Relaxed surfaces of ZrHf2N2 (P-3c1)

Miller indices refer to the conventional cell with roughly a = 5.6 Å, c = 15.5 Å. A slab's termination, or an adsorbate's site, needn't be the most stable one. Unless it was free, the lattice is the bulk crystal's, which may come from another functional.

A (11-23) slab (60 Hf, 60 N and 30 Zr atoms), relaxed in r2SCAN:
150
Lattice="9.6916 0 0 4.8458 17.6573 0 0 0 27.2682" pbc="T T F"
N 4.769 3.191 8.02
N 3.135 9.004 7.99
N 11.217 14.931 8.045
N 8.074 5.449 8.513
N 6.453 11.383 8.507
N 4.834 17.196 8.509
Zr 1.528 1.079 8.581
Zr 4.823 1.249 8.551
N 1.574 5.596 8.588
Hf 9.605 6.944 8.617
Hf 3.211 7.108 8.603
N 9.649 11.551 8.59
Hf 7.986 12.869 8.633
Hf 11.3 13.011 8.611
N 8.031 17.331 8.573
Zr 8.141 1.196 8.652
Hf 6.538 7.054 8.677
Hf 4.917 12.962 8.691
Hf 3.141 4.048 8.9
Zr 4.856 9.833 8.917
Zr 8.059 9.848 8.907
Zr 11.226 9.945 8.854
Hf 6.439 15.725 8.949
Hf 9.585 15.798 8.902
Hf 6.486 3.944 8.96
Hf 9.676 3.952 8.954
Hf 12.951 15.702 8.956
N 6.468 1.86 9.893
N 4.867 7.695 9.855
N 8.056 7.81 9.94
N 12.945 13.601 9.893
N 9.675 1.968 9.972
N 6.432 13.717 9.985
Hf 4.827 5.736 10.976
Hf 8.097 5.724 10.997
Hf 1.639 5.751 11.011
Hf 3.21 11.632 10.989
Hf 6.475 11.624 10.996
Hf 9.719 11.66 10.995
Zr 4.855 17.514 10.987
Zr 8.102 17.539 11.004
Zr 11.285 17.522 10.975
N 3.254 4.097 11.07
N 11.32 10.024 11.074
N 9.709 15.842 11.057
N 6.431 4.215 11.195
N 4.816 10.126 11.196
N 12.885 15.961 11.175
Hf 1.617 2.583 11.381
Hf 4.88 2.589 11.403
Hf 8.037 2.602 11.384
Zr 3.257 8.475 11.38
Zr 6.418 8.491 11.379
Zr 9.699 8.468 11.372
Hf 8.078 14.335 11.386
Hf 11.33 14.345 11.395
Hf 4.8 14.361 11.398
N 1.62 0.529 12.375
N 9.7 6.357 12.351
N 3.238 6.483 12.43
N 8.083 12.267 12.363
N 4.854 0.657 12.463
N 11.312 12.399 12.451
Hf 3.234 4.431 13.369
Hf 6.505 4.391 13.449
Hf 9.655 4.405 13.447
Hf 4.893 10.304 13.449
Hf 11.304 10.34 13.377
Zr 9.694 16.219 13.378
Hf 8.042 10.313 13.458
Zr 6.428 16.187 13.454
Zr 12.964 16.175 13.454
N 8.082 2.772 13.615
N 6.461 8.691 13.625
N 4.848 14.515 13.611
N 8.076 14.655 13.643
N 1.61 2.916 13.653
N 9.69 8.831 13.657
Hf 3.187 1.297 13.819
Hf 9.728 1.284 13.821
Zr 8.109 7.159 13.814
Zr 11.265 7.171 13.815
Hf 6.495 13.033 13.81
Hf 9.645 13.042 13.82
Hf 6.457 1.257 13.899
Zr 4.843 7.127 13.89
Hf 12.925 13.006 13.892
N 4.838 5.031 14.806
N 3.225 10.947 14.817
N 11.3 16.863 14.838
N 8.071 5.16 14.893
N 6.454 11.079 14.906
N 4.837 16.989 14.917
Hf 1.655 3.087 15.884
Hf 4.812 3.1 15.865
Hf 8.074 3.106 15.887
Hf 3.208 9.001 15.873
Hf 6.46 9.011 15.882
Hf 9.737 8.985 15.87
Zr 4.838 14.878 15.896
Zr 8.12 14.855 15.889
Zr 11.28 14.871 15.888
N 3.26 1.473 16.073
N 11.344 7.385 16.093
N 9.721 13.22 16.072
N 6.438 1.592 16.198
N 4.828 7.504 16.211
N 12.909 13.322 16.194
Zr 3.252 5.824 16.293
Zr 6.436 5.807 16.264
Zr 9.682 5.832 16.281
Hf 4.819 11.686 16.273
Hf 8.063 11.722 16.272
Hf 11.327 11.714 16.28
Hf 6.441 17.622 16.271
Hf 9.71 17.61 16.292
Hf 12.898 17.595 16.258
N 9.708 3.721 17.296
N 8.106 9.629 17.283
N 6.481 15.536 17.328
N 3.224 3.829 17.375
N 11.284 9.745 17.375
N 9.67 15.651 17.413
Hf 3.206 1.745 18.308
Hf 9.707 1.737 18.314
Hf 8.099 7.621 18.32
Hf 11.278 7.644 18.312
Hf 6.551 1.641 18.368
Hf 4.953 7.548 18.366
Zr 13.003 13.401 18.415
Zr 6.479 13.498 18.362
Zr 9.681 13.513 18.351
Zr 1.551 4.493 18.616
Hf 9.62 10.384 18.577
Hf 6.552 10.477 18.635
Hf 8 16.292 18.591
N 8.117 0.092 18.68
Zr 4.869 4.44 18.717
Zr 8.163 4.61 18.688
N 6.507 6.015 18.695
Hf 3.237 10.335 18.657
N 4.888 11.795 18.678
Hf 11.326 16.238 18.665
Hf 4.933 16.402 18.651
N 1.617 0.239 18.755
N 9.704 6.15 18.76
N 8.084 11.963 18.761
N 4.923 2.497 19.248
N 3.32 8.415 19.224
N 11.402 14.342 19.278

A (10-12) slab (36 Hf, 36 N and 18 Zr atoms), relaxed in r2SCAN:
90
Lattice="5.5954 0 0 0 18.3102 0 0 0 25.9117" pbc="T T F"
Zr 1.763 1.577 7.637
Zr 1.035 10.732 7.637
Hf 1.047 4.628 7.683
Hf 1.758 7.656 7.667
Hf 1.75 13.783 7.683
Hf 1.04 16.811 7.667
N 2.848 5.655 8.049
N 5.569 8.677 8.039
N 5.545 14.811 8.049
N 2.825 17.832 8.039
N 5.563 2.647 8.05
N 2.83 11.802 8.05
Zr 4.636 0.725 8.764
Hf 3.754 3.776 8.796
Hf 4.642 6.812 8.783
Zr 3.758 9.88 8.764
Hf 4.639 12.931 8.796
Hf 3.751 15.967 8.783
N 2.804 1.908 9.541
N 5.587 4.931 9.544
N 2.807 7.957 9.516
N 5.589 11.063 9.541
N 2.806 14.086 9.544
N 5.586 17.113 9.516
Hf 0.926 2.957 10.23
Hf 1.88 5.99 10.238
Zr 0.931 9.066 10.223
Hf 1.872 12.112 10.23
Hf 0.918 15.145 10.238
Zr 1.867 18.221 10.223
Hf 3.698 2.056 11.601
Hf 4.691 5.088 11.601
Zr 3.709 8.146 11.6
Hf 4.695 11.211 11.601
Hf 3.702 14.243 11.601
Zr 4.684 17.301 11.6
N 5.575 3.098 12.237
N 2.817 6.126 12.228
N 2.819 12.253 12.237
N 5.576 15.281 12.228
N 2.814 0.082 12.25
N 5.58 9.238 12.25
Hf 1.824 4.26 12.949
Hf 0.974 13.415 12.949
Hf 0.974 1.226 12.963
Zr 0.971 7.32 12.956
Hf 1.824 10.381 12.963
Zr 1.827 16.476 12.956
N 2.819 2.388 13.675
N 5.58 5.403 13.661
N 2.817 8.515 13.684
N 5.575 11.543 13.675
N 2.814 14.558 13.661
N 5.576 17.67 13.684
Hf 3.702 0.398 14.311
Hf 4.695 3.43 14.311
Zr 3.709 6.495 14.312
Hf 4.691 9.553 14.311
Hf 3.698 12.585 14.311
Zr 4.684 15.65 14.312
Hf 1.872 2.529 15.681
Zr 0.931 5.575 15.689
Hf 1.88 8.651 15.674
Hf 0.926 11.684 15.681
Zr 1.867 14.73 15.689
Hf 0.918 17.806 15.674
N 2.806 0.555 16.368
N 5.589 3.578 16.37
N 2.807 6.683 16.396
N 5.587 9.71 16.368
N 2.804 12.733 16.37
N 5.586 15.839 16.396
Hf 4.639 1.709 17.116
Zr 3.758 4.761 17.147
Hf 4.642 7.829 17.128
Hf 3.754 10.865 17.116
Zr 4.636 13.916 17.147
Hf 3.751 16.984 17.128
N 2.83 2.839 17.862
N 5.569 5.964 17.873
N 2.848 8.985 17.863
N 5.563 11.994 17.862
N 2.825 15.119 17.873
N 5.545 18.141 17.863
Hf 1.75 0.858 18.228
Hf 1.758 6.985 18.245
Hf 1.047 10.013 18.228
Hf 1.04 16.14 18.245
Zr 1.035 3.909 18.275
Zr 1.763 13.064 18.275

A (01-14) slab (48 Hf, 48 N and 24 Zr atoms), relaxed in r2SCAN with the first 42 atoms held:
120
Lattice="5.5954 0 0 0 24.8403 0 0 0 26.1488" pbc="T T F"
N 0 3.305 11.488
N 0 7.426 11.512
N 0 11.544 11.539
N 0 15.725 11.488
N 0 19.847 11.512
N 0 23.964 11.539
Zr 4.683 1.196 11.594
Hf 0.91 5.341 11.585
Hf 4.681 9.471 11.602
Zr 0.912 13.616 11.594
Hf 4.686 17.761 11.585
Hf 0.915 21.891 11.602
Zr 1.824 2.429 12.582
Hf 3.771 6.577 12.576
Hf 1.824 10.7 12.588
Zr 3.771 14.849 12.582
Hf 1.824 18.998 12.576
Hf 3.771 23.121 12.588
Zr 4.683 3.662 13.57
N 0 5.734 13.624
Hf 0.915 7.807 13.561
Hf 4.686 11.937 13.578
Zr 0.912 16.082 13.57
N 0 18.154 13.624
Hf 4.681 20.227 13.561
Hf 0.91 24.357 13.578
N 0 1.552 13.675
N 0 9.852 13.651
N 0 13.973 13.675
N 0 22.272 13.651
N 2.798 7.087 14.519
N 2.798 11.208 14.542
N 2.798 19.507 14.519
N 2.798 23.628 14.542
Hf 3.712 0.832 14.633
N 2.798 2.905 14.57
Zr 1.885 4.977 14.624
Hf 3.707 9.122 14.615
Hf 1.883 13.252 14.633
N 2.798 15.326 14.57
Zr 3.71 17.397 14.624
Hf 1.888 21.543 14.615
Zr 0.818 8.431 7.649
N 5.437 10.493 7.621
Zr 4.778 20.851 7.649
N 0.158 22.913 7.621
Hf 0.805 0.161 7.686
N 5.425 2.183 7.654
Hf 4.761 4.291 7.693
N 0.142 6.263 7.659
Hf 4.79 12.581 7.686
N 0.17 14.604 7.654
Hf 0.835 16.711 7.693
N 5.454 18.683 7.659
N 2.85 3.644 8.396
N 2.724 7.74 8.424
N 2.881 11.97 8.374
N 2.746 16.064 8.396
N 2.872 20.161 8.424
N 2.714 24.39 8.374
Hf 3.649 1.562 8.612
Hf 1.916 5.694 8.632
Zr 3.66 9.835 8.596
Hf 1.947 13.982 8.612
Hf 3.679 18.114 8.632
Zr 1.935 22.255 8.596
Hf 0.998 2.802 9.512
Hf 4.593 6.924 9.508
Zr 0.998 11.061 9.511
Hf 4.598 15.222 9.512
Hf 1.002 19.344 9.508
Zr 4.597 23.481 9.511
N 2.8 1.982 10.602
Hf 3.752 4.043 10.55
N 2.797 6.1 10.635
Hf 1.845 8.17 10.554
N 2.802 10.212 10.643
Zr 3.754 12.31 10.556
N 2.795 14.402 10.602
Hf 1.844 16.463 10.55
N 2.798 18.52 10.635
Hf 3.75 20.591 10.554
N 2.793 22.632 10.643
Zr 1.841 24.73 10.556
Hf 0.989 2.042 15.555
Zr 4.607 6.194 15.558
Hf 0.991 10.337 15.556
Hf 4.606 14.463 15.555
Zr 0.989 18.614 15.558
Hf 4.605 22.757 15.556
Hf 3.698 3.313 16.645
Zr 1.889 7.462 16.643
Hf 3.705 11.606 16.626
Hf 1.897 15.733 16.645
Zr 3.706 19.882 16.643
Hf 1.89 24.026 16.626
N 2.818 1.22 16.735
N 2.806 9.526 16.711
N 2.777 13.64 16.735
N 2.789 21.947 16.711
N 2.776 5.343 16.77
N 2.82 17.764 16.77
Hf 4.738 0.48 17.467
Hf 0.859 4.602 17.489
Zr 4.724 8.775 17.513
Hf 0.857 12.9 17.467
Hf 4.736 17.022 17.489
Zr 0.872 21.195 17.513
N 5.589 10.837 17.625
N 0.007 23.257 17.625
N 5.579 2.515 17.665
N 0.007 6.64 17.702
N 0.016 14.935 17.665
N 5.588 19.06 17.702
Hf 1.742 1.81 18.431
Hf 3.854 14.231 18.431
Hf 3.855 5.937 18.453
Zr 1.757 10.133 18.459
Hf 1.741 18.357 18.453
Zr 3.838 22.553 18.459

A (11-20) slab (48 Hf, 48 N and 24 Zr atoms), relaxed in r2SCAN:
120
Lattice="9.6916 0 0 0 15.535 0 0 0 25.34" pbc="T T F"
Zr 1.499 3.8 7.737
Zr 4.846 3.884 7.741
Zr 8.192 3.967 7.737
Hf 4.728 8.961 7.771
Hf 8.072 9.037 7.752
Hf 1.733 9.091 7.769
Hf 7.959 14.212 7.769
Hf 1.619 14.265 7.752
Hf 4.964 14.341 7.771
N 6.439 0.132 8.385
N 0.012 2.47 8.407
N 3.193 2.685 8.418
N 6.498 5.083 8.418
N 9.68 5.298 8.407
N 3.253 7.636 8.385
N 6.429 7.879 8.407
N 0.041 10.189 8.375
N 3.214 10.405 8.365
N 6.477 12.897 8.365
N 9.65 13.114 8.375
N 3.263 15.424 8.407
Zr 8.122 11.607 9.302
Zr 1.569 11.696 9.302
Hf 1.659 1.26 9.353
Hf 4.784 1.336 9.369
Hf 4.908 6.432 9.369
Hf 8.033 6.507 9.353
Zr 4.846 11.651 9.432
Hf 8.073 1.301 9.471
Hf 1.618 6.467 9.471
Zr 0 3.884 10.391
Zr 3.275 3.908 10.374
Zr 6.416 3.86 10.374
Hf 9.648 9.019 10.358
Hf 3.236 9.05 10.398
Hf 6.507 9.076 10.368
Hf 3.184 14.226 10.368
Hf 0.043 14.283 10.358
Hf 6.456 14.252 10.398
N 1.614 0.087 11.277
N 4.836 2.476 11.289
N 8.072 2.624 11.272
N 1.62 5.143 11.272
N 4.855 5.291 11.289
N 8.078 7.681 11.277
N 1.606 7.83 11.265
N 4.861 10.266 11.252
N 8.083 10.412 11.258
N 1.608 12.891 11.258
N 4.83 13.036 11.252
N 8.085 15.472 11.265
Hf 3.23 1.281 12.222
Hf 6.482 1.27 12.187
Hf 9.667 1.3 12.193
Hf 0.025 6.468 12.193
Hf 3.21 6.498 12.187
Hf 6.462 6.486 12.222
Zr 3.247 11.632 12.162
Zr 0 11.651 12.202
Zr 6.444 11.671 12.162
Zr 4.846 3.884 13.138
Hf 8.075 9.049 13.117
Hf 4.821 9.067 13.147
Hf 4.87 14.235 13.147
Hf 1.616 14.254 13.117
Zr 1.599 3.903 13.178
Zr 8.093 3.864 13.178
Hf 1.636 9.037 13.153
Hf 8.055 14.265 13.153
N 6.452 0.063 14.075
N 0.016 2.499 14.088
N 3.237 2.644 14.082
N 6.454 5.123 14.082
N 9.676 5.269 14.088
N 3.24 7.705 14.075
N 6.46 7.854 14.063
N 9.682 10.244 14.051
N 3.226 10.392 14.068
N 6.465 12.911 14.068
N 0.009 13.059 14.051
N 3.232 15.448 14.063
Hf 8.082 1.283 14.941
Hf 1.61 6.485 14.941
Zr 4.846 11.651 14.949
Hf 1.662 1.309 14.972
Hf 4.802 1.252 14.982
Hf 4.889 6.516 14.982
Hf 8.03 6.459 14.972
Zr 1.571 11.627 14.966
Zr 8.121 11.675 14.966
Zr 0 3.884 15.908
Hf 3.228 9.068 15.869
Hf 6.464 14.234 15.869
Zr 3.276 3.839 16.038
Zr 6.415 3.928 16.038
Hf 6.504 9.028 15.987
Hf 9.629 9.103 15.971
Hf 0.062 14.199 15.971
Hf 3.187 14.275 15.987
N 1.583 0.111 16.933
N 8.109 7.656 16.933
N 4.858 10.237 16.933
N 8.039 10.452 16.922
N 1.652 12.85 16.922
N 4.834 13.065 16.933
N 4.887 2.421 16.965
N 8.06 2.638 16.975
N 1.631 5.13 16.975
N 4.805 5.346 16.965
N 1.593 7.899 16.955
N 8.099 15.403 16.955
Hf 9.574 1.194 17.569
Hf 3.226 1.27 17.588
Hf 6.579 1.323 17.571
Hf 3.113 6.444 17.571
Hf 6.465 6.498 17.588
Hf 0.118 6.574 17.569
Zr 6.345 11.568 17.603
Zr 0 11.651 17.599
Zr 3.347 11.735 17.603

A (11-23) slab (60 Hf, 60 N and 30 Zr atoms), relaxed in r2SCAN:
150
Lattice="9.6916 0 0 4.8458 17.6573 0 0 0 27.3463" pbc="T T F"
N 1.63 2.986 7.93
N 4.844 3.201 8.051
N 11.224 14.889 8.085
Zr 1.544 1.071 8.547
N 8.073 5.456 8.535
N 6.476 11.388 8.549
N 4.817 17.176 8.546
Zr 4.861 1.237 8.574
Hf 9.588 6.955 8.65
N 9.686 11.509 8.649
Hf 11.348 12.965 8.622
N 8.057 17.295 8.587
Zr 8.142 1.162 8.701
N 1.573 5.71 8.701
Hf 6.489 7.055 8.724
Hf 3.139 7.167 8.689
Hf 4.931 12.946 8.727
Hf 8.019 12.858 8.682
Hf 3.147 4.07 8.791
Hf 9.725 3.906 8.914
Hf 9.605 15.782 8.948
Hf 6.536 3.931 8.995
Zr 4.905 9.859 9.019
Zr 8.07 9.854 8.974
Zr 11.253 9.905 8.977
Hf 6.452 15.709 8.988
Hf 12.957 15.674 8.995
N 6.478 1.851 9.928
N 4.851 7.711 9.892
N 12.956 13.581 9.933
N 9.702 1.957 10.019
N 8.036 7.824 9.972
N 6.448 13.709 10.026
N 3.244 4.087 11.033
Hf 1.646 5.741 11.034
Hf 4.805 5.748 11.004
Hf 8.084 5.752 11.034
Hf 3.213 11.627 11.042
Hf 6.487 11.628 11.042
Hf 9.724 11.657 11.043
Zr 4.865 17.502 11.013
Zr 8.12 17.538 11.032
Zr 11.291 17.516 11.016
N 9.719 15.835 11.104
N 6.436 4.215 11.212
N 11.294 10.03 11.166
N 12.898 15.954 11.213
N 4.825 10.127 11.27
Hf 4.868 2.59 11.413
Hf 8.047 2.6 11.43
Zr 3.24 8.486 11.377
Zr 6.41 8.485 11.418
Zr 9.684 8.453 11.421
Hf 8.083 14.336 11.431
Hf 11.334 14.339 11.43
Hf 4.813 14.357 11.441
Hf 1.621 2.579 11.466
N 1.626 0.532 12.411
N 9.696 6.354 12.395
N 8.084 12.272 12.406
N 4.857 0.659 12.502
N 3.224 6.465 12.471
N 11.319 12.403 12.49
Hf 3.244 4.428 13.415
Hf 11.293 10.34 13.421
Zr 9.709 16.223 13.428
Hf 6.495 4.397 13.478
Hf 9.656 4.411 13.474
Hf 4.891 10.313 13.494
Hf 8.039 10.312 13.5
Zr 6.44 16.189 13.489
Zr 12.964 16.176 13.499
N 8.074 2.773 13.649
N 4.857 14.521 13.649
N 1.617 2.916 13.698
N 6.448 8.687 13.659
N 9.68 8.825 13.697
N 8.089 14.659 13.687
Zr 11.265 7.17 13.848
Hf 6.499 13.034 13.846
Hf 3.196 1.292 13.868
Hf 6.448 1.261 13.931
Hf 9.728 1.278 13.872
Zr 4.829 7.123 13.918
Zr 8.097 7.157 13.857
Hf 9.646 13.033 13.852
Hf 12.936 13.006 13.925
N 4.835 5.03 14.844
N 8.065 5.157 14.935
N 3.219 10.943 14.856
N 6.453 11.074 14.94
N 11.313 16.881 14.875
N 4.841 16.992 14.951
Hf 1.645 3.089 15.917
Hf 4.824 3.098 15.933
Hf 8.071 3.11 15.88
Hf 3.203 9.007 15.916
Hf 6.455 9.01 15.915
Hf 9.725 8.989 15.905
Zr 4.854 14.893 15.926
Zr 8.127 14.861 15.929
Zr 11.297 14.86 15.969
N 3.255 1.473 16.135
N 11.331 7.392 16.134
N 9.712 13.219 16.077
N 4.818 7.511 16.242
N 12.935 13.316 16.18
N 6.447 1.602 16.314
Zr 3.246 5.83 16.33
Zr 6.417 5.808 16.314
Zr 9.673 5.844 16.334
Hf 4.813 11.689 16.304
Hf 8.05 11.718 16.305
Hf 11.324 11.72 16.304
Hf 6.453 17.594 16.312
Hf 9.732 17.598 16.342
Hf 12.891 17.605 16.312
N 9.681 3.731 17.327
N 8.09 9.637 17.32
N 3.213 3.838 17.418
N 11.273 9.765 17.413
N 6.501 15.522 17.375
N 9.687 15.635 17.455
Zr 9.632 13.487 18.327
Hf 3.156 1.758 18.351
Hf 9.658 1.783 18.432
Hf 4.932 7.564 18.398
Hf 8.085 7.637 18.359
Hf 11.272 7.672 18.352
Zr 12.976 13.441 18.37
Zr 6.468 13.492 18.372
Hf 6.544 1.619 18.556
Zr 1.549 4.527 18.645
Hf 9.607 10.4 18.619
Hf 8.048 16.291 18.622
N 12.965 17.636 18.646
Hf 3.19 10.381 18.724
Hf 6.518 10.488 18.665
N 4.851 11.837 18.697
Hf 11.398 16.179 18.657
Hf 4.949 16.391 18.696
N 1.618 0.232 18.811
Zr 4.831 4.452 18.773
Zr 8.147 4.618 18.799
N 6.48 6.051 18.759
N 9.72 6.17 18.8
N 8.061 11.958 18.797
N 4.847 2.488 19.296
N 3.313 8.457 19.261
N 8.062 2.703 19.417

A (01-14) slab (48 Hf, 48 N and 24 Zr atoms), relaxed in r2SCAN:
120
Lattice="5.5954 0 0 0 24.8403 0 0 0 27.1341" pbc="T T F"
Zr 1.767 2.29 7.694
Hf 3.857 6.5 7.709
Hf 3.931 22.965 7.718
N 0.008 1.548 8.516
N 5.567 5.803 8.491
N 0.067 22.186 8.453
Zr 4.72 3.64 8.632
Hf 0.744 8.034 8.588
N 0.148 13.872 8.634
Zr 0.815 15.978 8.609
N 5.39 18.001 8.586
Hf 4.671 20.049 8.643
N 5.461 9.953 8.67
Hf 4.755 11.946 8.67
Hf 0.886 24.315 8.672
N 2.745 7.125 9.344
N 2.795 2.897 9.422
N 2.864 11.278 9.394
N 2.725 15.284 9.396
N 2.817 19.453 9.396
N 2.812 23.564 9.383
Hf 3.726 0.775 9.508
Zr 1.854 5.013 9.485
Hf 3.635 9.184 9.514
Hf 1.935 21.469 9.519
Hf 1.917 13.275 9.629
Zr 3.637 17.335 9.602
Hf 1.03 10.428 10.525
Hf 4.587 14.499 10.517
Zr 0.968 18.577 10.47
Hf 1.002 2.07 10.589
Zr 4.593 6.253 10.596
Hf 4.636 22.756 10.595
Hf 3.724 3.299 11.501
Zr 1.864 7.477 11.493
Hf 1.834 15.726 11.546
Zr 3.737 19.839 11.544
N 2.784 21.911 11.547
Hf 1.885 23.992 11.497
N 2.827 1.223 11.579
N 2.779 5.365 11.6
N 2.819 9.576 11.577
Hf 3.757 11.623 11.556
N 2.804 13.672 11.629
N 2.78 17.746 11.635
N 0.004 2.571 12.5
N 5.59 6.707 12.533
N 0.005 10.874 12.469
N 5.582 14.979 12.486
N 0.002 19.068 12.493
N 0.009 23.272 12.479
Hf 4.691 0.474 12.564
Hf 0.915 4.623 12.578
Zr 4.678 8.779 12.584
Hf 0.923 12.914 12.583
Hf 4.66 17.018 12.585
Zr 0.908 21.142 12.56
Hf 1.839 1.719 13.56
Hf 3.756 5.843 13.574
Zr 1.827 10.009 13.571
Hf 3.786 14.151 13.574
Hf 1.81 18.252 13.56
Zr 3.769 22.393 13.563
Hf 0.936 15.385 14.549
N 0.005 0.856 14.601
Hf 4.681 2.94 14.556
N 5.592 4.992 14.634
Hf 0.904 7.088 14.57
Zr 4.687 11.261 14.574
N 5.593 13.335 14.641
N 0.013 17.424 14.648
Hf 4.673 19.489 14.551
Zr 0.918 23.624 14.551
N 5.587 9.131 14.655
N 5.591 21.529 14.665
N 2.817 2.197 15.534
N 2.816 14.656 15.499
N 2.791 18.731 15.505
Zr 3.732 0.085 15.641
Hf 1.872 4.263 15.633
N 2.768 6.339 15.555
Hf 3.71 8.411 15.637
N 2.811 10.491 15.587
Zr 1.858 12.564 15.59
Hf 3.762 16.676 15.588
Hf 1.838 20.78 15.578
N 2.777 22.827 15.557
Zr 1.002 1.309 16.538
Hf 4.593 5.493 16.545
Hf 0.959 9.647 16.539
Hf 1.008 17.903 16.617
Hf 4.565 21.975 16.609
Zr 4.628 13.826 16.664
Zr 1.959 15.068 17.532
Hf 3.679 19.128 17.505
Zr 3.741 2.549 17.649
Hf 1.87 6.788 17.626
Hf 3.661 10.934 17.616
Hf 1.96 23.218 17.62
N 2.8 4.666 17.712
N 2.778 12.95 17.738
N 2.871 17.118 17.738
N 2.731 21.125 17.74
N 2.851 0.437 17.79
N 2.784 8.839 17.751
Zr 0.876 3.923 18.502
Hf 4.709 8.088 18.462
Hf 0.925 12.354 18.491
N 0.205 14.402 18.549
Zr 4.781 16.425 18.525
N 5.448 18.531 18.5
Hf 0.84 20.457 18.464
N 0.135 22.449 18.465
Hf 4.851 24.368 18.546
N 0.028 1.759 18.643
N 5.587 6.014 18.618
N 5.528 10.216 18.681
Hf 1.739 1.063 19.425
Zr 3.829 5.273 19.44
Hf 1.664 9.438 19.417

A (10-14) slab (48 Hf, 48 N and 24 Zr atoms), relaxed in r2SCAN with the first 50 atoms held:
120
Lattice="5.5954 0 0 0 24.8403 0 0 0 27.1221" pbc="T T F"
N 2.798 2.629 11.517
N 2.798 15.049 11.517
Hf 1.824 0.622 11.591
Zr 3.71 4.738 11.622
Hf 1.883 8.941 11.585
Hf 3.771 13.042 11.591
Zr 1.885 17.158 11.622
Hf 3.712 21.361 11.585
N 2.798 11.024 11.66
N 2.798 23.444 11.66
N 0 1.461 12.643
Zr 0.973 3.505 12.61
N 0 5.55 12.578
Hf 4.686 7.625 12.64
Hf 0.91 11.806 12.581
N 0 13.881 12.643
Zr 4.622 15.926 12.61
N 0 17.97 12.578
Hf 0.91 20.045 12.64
Hf 4.686 24.226 12.581
Zr 3.71 2.273 13.599
Hf 1.824 6.389 13.63
N 2.798 8.407 13.561
Hf 3.712 10.49 13.636
Zr 1.885 14.693 13.599
Hf 3.771 18.809 13.63
N 2.798 20.827 13.561
Hf 1.883 22.91 13.636
N 2.798 4.382 13.704
N 2.798 16.802 13.704
N 0 11.268 14.547
N 0 23.688 14.547
Hf 4.681 5.16 14.616
Hf 0.973 9.261 14.621
Hf 0.915 17.58 14.616
Hf 4.622 21.681 14.621
Zr 0.912 0.957 14.653
N 0 7.242 14.69
Zr 4.683 13.377 14.653
N 0 19.663 14.69
N 2.798 1.769 15.609
Hf 3.707 8.025 15.612
Zr 1.824 12.144 15.641
N 2.798 14.189 15.609
Hf 1.888 20.445 15.612
Zr 3.771 24.565 15.641
Hf 1.888 3.844 15.67
N 2.798 10.1 15.673
Hf 3.707 16.264 15.67
N 2.798 22.52 15.673
N 3.008 3.599 7.502
Hf 3.689 1.607 7.693
Hf 1.901 5.467 7.741
Zr 3.679 10.087 7.681
N 2.938 12.041 7.71
Hf 1.81 13.817 7.706
Hf 3.821 18.08 7.745
Zr 1.943 22.571 7.66
N 2.658 24.517 7.708
N 0.016 6.334 8.393
N 0.029 18.801 8.369
N 5.544 2.333 8.543
Hf 4.688 4.349 8.628
Zr 0.918 8.393 8.649
N 0.013 14.752 8.552
Hf 0.917 0.386 8.725
Hf 4.681 12.795 8.735
Hf 0.87 16.752 8.669
Zr 4.679 20.895 8.675
N 2.736 9.356 9.43
N 2.844 21.794 9.432
Hf 1.874 3.122 9.54
Zr 3.796 7.267 9.47
Hf 3.712 15.549 9.535
N 2.761 17.615 9.488
Zr 1.808 19.705 9.49
N 2.818 5.234 9.612
Hf 1.839 11.433 9.644
Hf 3.732 23.873 9.656
Zr 0.934 6.02 10.614
N 0.005 8.128 10.625
Hf 4.604 10.161 10.56
N 5.586 12.153 10.584
Hf 0.962 14.254 10.636
Zr 4.678 18.429 10.597
N 5.593 20.55 10.625
Hf 0.987 22.599 10.565
N 5.584 24.591 10.57
Hf 4.643 1.84 10.651
N 5.595 4.62 16.603
Zr 4.654 10.862 16.594
N 0.008 17.054 16.595
Hf 0.928 6.75 16.696
Hf 4.655 19.184 16.702
Zr 1 23.349 16.677
N 0.043 0.58 16.843
Hf 4.611 2.621 16.757
Hf 0.973 15.039 16.756
N 5.526 12.974 16.862
Zr 1.865 9.486 17.546
Hf 1.937 1.408 17.57
Hf 3.719 5.509 17.605
Hf 3.705 13.92 17.568
Hf 1.871 17.951 17.604
Zr 3.647 22.007 17.603
N 2.867 7.499 17.681
N 2.713 19.964 17.67
N 2.797 3.489 17.811
N 2.777 15.922 17.814
N 2.827 24.236 17.859
Hf 0.911 4.383 18.488
Hf 0.873 12.212 18.542
Hf 4.685 16.819 18.479
Zr 4.717 8.259 18.596
N 0.149 10.291 18.56
Zr 0.835 20.708 18.566
N 5.408 22.786 18.576
Hf 4.677 24.716 18.582
N 5.411 6.232 18.733
N 0.183 18.664 18.727
